Relaxed surfaces of SrMgC2O6 (R-3)

Miller indices refer to the conventional cell with roughly a = 5.0 Å, c = 16.8 Å. A slab's termination, or an adsorbate's site, needn't be the most stable one. Unless it was free, the lattice is the bulk crystal's, which may come from another functional.

A (10-14) slab (8 C, 4 Mg, 24 O and 4 Sr atoms), relaxed in r2SCAN:
40
Lattice="4.912 0 0 0 7.8908 0 0 0 26.1721" pbc="T T F"
O 4.673 5.823 7.906
O 0.961 2.108 8.073
O 3.724 2.574 8.545
C 0.095 6.887 8.507
O 1.359 7.169 8.647
Sr 2.414 4.82 8.656
Mg 2.485 0.972 8.806
C 0.082 2.716 8.761
O 4.129 7.657 9.075
O 0.465 3.555 9.67
O 2.096 1.154 10.786
O 3.336 5.156 10.989
O 1.22 5.642 11.479
Sr 4.856 7.853 11.543
C 2.497 2.094 11.58
Mg 0.027 3.948 11.608
O 3.756 2.264 11.75
C 2.476 5.793 11.707
O 1.651 2.795 12.235
O 2.879 6.633 12.585
O 4.489 4.316 13.587
O 0.805 0.262 13.937
O 3.612 0.794 14.422
C 4.892 5.156 14.465
C 4.871 0.963 14.592
Sr 2.512 3.095 14.629
Mg 2.429 7.001 14.564
O 1.236 5.307 14.693
O 4.032 5.792 15.183
O 0.36 1.904 15.386
O 1.991 7.394 16.502
O 3.239 3.291 17.098
C 2.374 0.341 17.411
Mg 4.883 2.085 17.366
O 1.097 3.78 17.526
Sr 0.042 6.128 17.516
O 3.644 0.483 17.628
C 2.361 4.062 17.665
O 1.495 0.949 18.1
O 2.695 5.125 18.267

A (01-12) slab (6 C, 3 Mg, 18 O and 3 Sr atoms), relaxed in r2SCAN:
30
Lattice="4.912 0 0 0 6.1755 0 0 0 26.581" pbc="T T F"
O 1.074 5.662 8.143
O 3.917 0.332 8.34
C 4.744 5.509 8.338
O 4.22 4.359 8.635
Sr 4.898 2.206 9.543
Mg 2.545 5.33 9.467
O 2.04 3.484 10.305
O 1.074 0.174 10.765
O 3.79 6.042 11.101
C 2.469 3.025 11.441
C 0.102 5.854 11.448
O 3.733 2.938 11.64
O 1.642 2.598 12.315
O 0.369 5.244 12.546
Sr 2.456 0.315 13.291
Mg 0 3.403 13.291
O 4.543 1.562 14.035
O 3.27 4.207 14.266
O 1.179 3.868 14.941
C 4.81 0.951 15.133
C 2.443 3.781 15.14
O 1.122 0.764 15.48
O 3.838 0.456 15.816
O 2.872 3.321 16.276
Sr 0.015 4.6 17.039
Mg 2.367 1.475 17.114
O 0.692 2.447 17.946
O 0.995 0.298 18.241
C 0.168 1.297 18.243
O 3.838 1.144 18.439

A (10-17) slab (20 C, 10 Mg, 60 O and 10 Sr atoms), relaxed in r2SCAN:
100
Lattice="9.824 0 0 -2.456 11.3409 0 0 0 25.6886" pbc="T T F"
O 6.12 8.646 7.973
O -1.086 8.717 7.997
O 1.118 8.439 8.205
Sr -2.308 10.817 8.204
C 0.104 9.163 8.308
O 4.973 4.291 8.535
O -0.502 4.603 8.567
O 3.976 8.604 8.618
C 5.088 9.169 8.561
O 0.155 10.404 8.686
Mg 2.514 7.367 9.028
Mg 7.465 7.467 8.963
C 5.064 5.416 9.102
C 0.018 5.602 9.135
O 5.279 10.35 9.081
O 1.31 5.732 9.209
O 6.227 5.939 9.344
O 1.196 1.273 9.61
O 4.001 6.006 9.569
Sr 7.359 3.605 9.733
O -0.727 6.51 9.708
O 6.08 1.262 9.947
Sr 2.721 3.726 9.877
O 8.836 1.442 9.993
O 3.867 1.457 10.206
C 0.207 1.873 10.195
C 5.058 1.866 10.407
Mg 0.166 11.274 10.542
O 6.907 8.346 10.765
Mg 4.915 11.296 10.806
O 0.439 2.922 10.883
O 2.342 8.058 10.926
O 5.222 3 11.018
O -1.242 9.766 10.972
C 7.339 9.502 11.156
C 2.511 9.283 11.306
O 1.487 10.02 11.53
O 3.69 9.704 11.58
O 6.556 10.349 11.709
Sr 4.796 7.281 11.764
O 8.133 4.548 11.946
Sr -0.039 7.566 11.899
O 3.267 4.687 12.14
O 2.064 0.763 12.363
O 1.159 5.35 12.438
O 6.086 5.26 12.477
C 7.36 5.4 12.515
O 6.874 0.843 12.595
C 2.415 5.507 12.658
Mg 0.003 3.647 12.755
Mg 4.909 3.628 12.934
C 2.497 1.767 13.031
O 7.862 6.431 13.093
C 7.376 1.875 13.174
O 8.65 2.015 13.212
O 3.753 1.925 13.25
O 2.848 6.511 13.326
O 1.645 2.588 13.549
O 6.603 2.727 13.743
Sr 2.495 11.05 13.79
Sr -2.34 11.335 13.924
O 5.724 8.267 13.98
O -1.234 8.912 14.109
O 0.969 8.596 14.159
C -0.055 9.332 14.383
C 4.941 9.114 14.532
O -0.31 4.274 14.67
O 3.698 8.85 14.717
O 4.473 4.353 14.805
O 0.114 10.558 14.763
Mg 7.365 7.32 14.882
O 5.373 10.269 14.924
Mg 2.29 7.342 15.146
C -0.146 5.409 15.282
C 4.705 5.402 15.494
O 1.045 5.818 15.482
O 5.9 5.833 15.695
O -1.168 6.012 15.742
Sr 2.191 3.549 15.811
O 5.639 0.765 15.981
Sr 7.377 3.669 15.955
O 0.911 1.269 16.119
O 3.716 6.002 16.078
O 8.509 1.336 16.345
O 3.602 1.543 16.48
C 4.894 1.673 16.554
C -0.152 1.858 16.587
O 7.001 8.266 16.608
Mg 4.815 11.148 16.725
Mg -0.058 11.248 16.661
O 2.301 8.212 17.003
O 5.414 2.672 17.121
C 7.192 9.446 17.128
O -1.52 10.012 17.07
O -0.061 2.984 17.154
C 2.352 9.453 17.381
Sr 4.764 7.798 17.485
O 1.338 10.176 17.483
O 3.542 9.899 17.692
O 6.16 9.97 17.715
